Relaxed structures: F-43m ZnS(110) on R-3m NaHoS2(0001)

4 cells of ZnS(110) on 6 of NaHoS2(0001), with [1-10] along [11-20]; the film is strained by +3.5% and −4.9% in the plane and +1.5% along its normal. The learned potential PET-MAD placed the film on the substrate, for up to three pairs of terminations. DFT then relaxed up to 6 Å on each side of the interface, with the rest of the substrate held and the rest of the film rigid, and the same atoms of each slab alone.

The interface (18 Ho, 18 Na, 76 S and 40 Zn atoms), relaxed in r2SCAN+rVV10:
152
Lattice="-1.9662 3.4056 0 -17.696 -10.2168 0 0 0 53.76" pbc="T T F"
Na -15.758 -6.827 7.377
Na -9.86 -3.422 7.377
Na -3.961 -0.016 7.377
S -13.775 -7.953 8.734
S -7.876 -4.547 8.734
S -1.977 -1.142 8.734
S -17.691 -7.942 8.791
S -11.792 -4.536 8.791
S -5.894 -1.13 8.791
Ho -15.752 -9.094 10.319
Ho -13.747 -5.668 10.259
Ho -9.853 -5.688 10.319
Ho -7.848 -2.263 10.259
Ho -3.954 -2.283 10.319
Ho -1.95 1.143 10.259
S -15.71 -6.798 11.808
S -11.819 -6.823 11.812
S -9.812 -3.392 11.808
S -5.92 -3.417 11.812
S -3.913 0.013 11.808
S -0.021 -0.011 11.812
Na -17.696 -7.946 13.589
Na -13.764 -7.946 13.589
Na -11.797 -4.541 13.589
Na -7.865 -4.541 13.589
Na -5.899 -1.135 13.589
Na -1.966 -1.135 13.589
S -15.73 -9.082 15.359
S -13.764 -5.676 15.359
S -9.831 -5.676 15.359
S -7.865 -2.27 15.359
S -3.932 -2.27 15.359
S -1.966 1.135 15.359
Ho -15.73 -6.811 16.864
Ho -11.797 -6.811 16.864
Ho -9.831 -3.406 16.864
Ho -5.899 -3.406 16.864
Ho -3.932 0 16.864
Ho 0 0 16.864
S -17.696 -7.946 18.37
S -13.764 -7.946 18.37
S -11.797 -4.541 18.37
S -7.865 -4.541 18.37
S -5.899 -1.135 18.37
S -1.966 -1.135 18.37
Na -15.73 -9.082 20.14
Na -13.764 -5.676 20.14
Na -9.831 -5.676 20.14
Na -7.865 -2.27 20.14
Na -3.932 -2.27 20.14
Na -1.966 1.135 20.14
S -11.798 -6.81 21.893
S -9.839 -3.409 21.907
S -5.891 -3.399 21.901
S -3.936 -0.001 21.911
S -17.64 -10.183 21.986
S -15.757 -6.825 21.969
Ho -13.738 -7.93 23.433
Ho -11.82 -4.553 23.397
Ho -7.844 -4.528 23.401
Ho -5.923 -1.148 23.42
Ho -1.937 -1.117 23.402
Ho -17.699 -7.947 23.543
S -13.729 -5.655 24.892
S -9.854 -5.688 24.916
S -7.868 -2.271 24.905
S -3.943 -2.275 24.91
S -1.979 1.13 24.929
S -15.686 -9.054 25.083
Na -9.858 -3.42 26.245
Na -3.945 -0.005 26.243
Na -15.577 -6.721 26.434
S -18.09 -8.167 28.681
S -13.725 -5.646 28.706
S -9.161 -3.01 28.843
S -4.765 -0.473 28.839
Zn -11.845 -6.831 29.14
Zn -16.247 -9.374 29.18
Zn -7.275 -4.192 29.233
Zn -2.905 -1.67 29.353
Zn -14.694 -6.205 30.735
Zn -10.297 -3.667 30.749
Zn -1.333 1.508 30.715
S -14.815 -8.546 30.794
S -10.416 -6.006 30.76
Zn -5.814 -1.079 30.807
S -5.91 -3.405 30.868
S -1.456 -0.833 30.867
S -17.98 -8.103 32.734
Zn -11.501 -6.632 32.746
S -13.579 -5.562 32.713
S -9.166 -3.014 32.712
S -4.697 -0.434 32.748
Zn -15.908 -9.177 32.751
Zn -7.087 -4.084 32.771
Zn -2.619 -1.505 32.763
S -14.784 -8.528 34.668
Zn -14.676 -6.196 34.668
S -10.36 -5.974 34.668
Zn -10.252 -3.641 34.668
S -5.936 -3.42 34.668
Zn -5.828 -1.087 34.668
S -1.512 -0.866 34.668
Zn -1.404 1.467 34.668
Zn -15.905 -9.176 36.595
S -17.979 -8.102 36.595
Zn -11.48 -6.621 36.595
S -13.555 -5.548 36.595
Zn -7.056 -4.067 36.595
S -9.131 -2.994 36.595
Zn -2.632 -1.513 36.595
S -4.707 -0.44 36.595
S -14.784 -8.528 38.523
Zn -14.676 -6.196 38.523
S -10.36 -5.974 38.523
Zn -10.252 -3.641 38.523
S -5.936 -3.42 38.523
Zn -5.828 -1.087 38.523
S -1.512 -0.866 38.523
Zn -1.404 1.467 38.523
Zn -15.905 -9.176 40.45
S -17.979 -8.102 40.45
Zn -11.48 -6.621 40.45
S -13.555 -5.548 40.45
Zn -7.056 -4.067 40.45
S -9.131 -2.994 40.45
Zn -2.632 -1.513 40.45
S -4.707 -0.44 40.45
S -14.799 -8.538 42.396
Zn -14.685 -6.202 42.354
S -10.375 -5.984 42.396
Zn -10.261 -3.648 42.354
S -5.951 -3.429 42.396
Zn -5.837 -1.094 42.354
S -1.527 -0.875 42.396
Zn -1.413 1.461 42.354
S -17.977 -8.103 44.282
S -13.553 -5.549 44.282
S -9.129 -2.995 44.282
S -4.705 -0.441 44.282
Zn -15.896 -9.173 44.38
Zn -11.472 -6.619 44.38
Zn -7.048 -4.064 44.38
Zn -2.624 -1.51 44.38
Zn -15.001 -6.384 45.825
Zn -10.577 -3.83 45.825
Zn -6.153 -1.276 45.825
Zn -1.729 1.278 45.825
S -14.872 -8.581 46.359
S -10.448 -6.027 46.359
S -6.024 -3.473 46.359
S -1.6 -0.919 46.359

The strained slab of F-43m ZnS(110) alone (40 S and 40 Zn atoms), relaxed in r2SCAN+rVV10:
80
Lattice="-1.9662 3.4056 0 -17.696 -10.2168 0 0 0 30.72" pbc="T T F"
S -18.056 -8.145 6.558
S -13.632 -5.591 6.558
S -9.209 -3.037 6.56
S -4.784 -0.482 6.559
Zn -16.221 -9.355 7.092
Zn -11.798 -6.801 7.093
Zn -7.374 -4.247 7.094
Zn -2.95 -1.693 7.092
Zn -14.657 -6.184 8.54
Zn -10.233 -3.63 8.541
Zn -5.808 -1.075 8.541
Zn -1.385 1.479 8.54
S -14.771 -8.521 8.639
S -10.347 -5.967 8.639
S -5.923 -3.412 8.64
S -1.499 -0.858 8.638
S -17.981 -8.104 10.526
S -13.557 -5.55 10.526
S -9.133 -2.995 10.526
S -4.709 -0.44 10.526
Zn -15.902 -9.173 10.567
Zn -11.478 -6.619 10.567
Zn -7.054 -4.064 10.567
Zn -2.63 -1.51 10.566
S -14.768 -8.521 12.471
Zn -14.659 -6.188 12.471
S -10.344 -5.966 12.471
Zn -10.235 -3.634 12.471
S -5.919 -3.412 12.471
Zn -5.811 -1.08 12.471
S -1.496 -0.858 12.471
Zn -1.387 1.474 12.471
Zn -15.888 -9.168 14.399
S -17.963 -8.095 14.399
Zn -11.464 -6.614 14.399
S -13.539 -5.541 14.399
Zn -7.04 -4.06 14.399
S -9.115 -2.987 14.399
Zn -2.616 -1.506 14.399
S -4.691 -0.432 14.399
S -14.768 -8.521 16.326
Zn -14.659 -6.188 16.326
S -10.344 -5.966 16.326
Zn -10.235 -3.634 16.326
S -5.919 -3.412 16.326
Zn -5.811 -1.08 16.326
S -1.496 -0.858 16.326
Zn -1.387 1.474 16.326
Zn -15.888 -9.168 18.254
S -17.963 -8.095 18.253
Zn -11.464 -6.614 18.254
S -13.539 -5.541 18.253
Zn -7.04 -4.06 18.254
S -9.115 -2.987 18.253
Zn -2.616 -1.506 18.254
S -4.691 -0.432 18.253
S -14.782 -8.53 20.2
Zn -14.668 -6.195 20.157
S -10.358 -5.976 20.2
Zn -10.244 -3.64 20.157
S -5.934 -3.422 20.2
Zn -5.82 -1.086 20.157
S -1.51 -0.868 20.2
Zn -1.396 1.468 20.157
S -17.96 -8.096 22.085
S -13.536 -5.542 22.085
S -9.112 -2.988 22.085
S -4.688 -0.433 22.085
Zn -15.88 -9.165 22.184
Zn -11.456 -6.611 22.184
Zn -7.032 -4.057 22.184
Zn -2.608 -1.503 22.184
Zn -14.984 -6.377 23.628
Zn -10.56 -3.823 23.628
Zn -6.136 -1.269 23.628
Zn -1.712 1.286 23.628
S -14.856 -8.574 24.162
S -10.432 -6.02 24.162
S -6.008 -3.465 24.162
S -1.584 -0.911 24.162
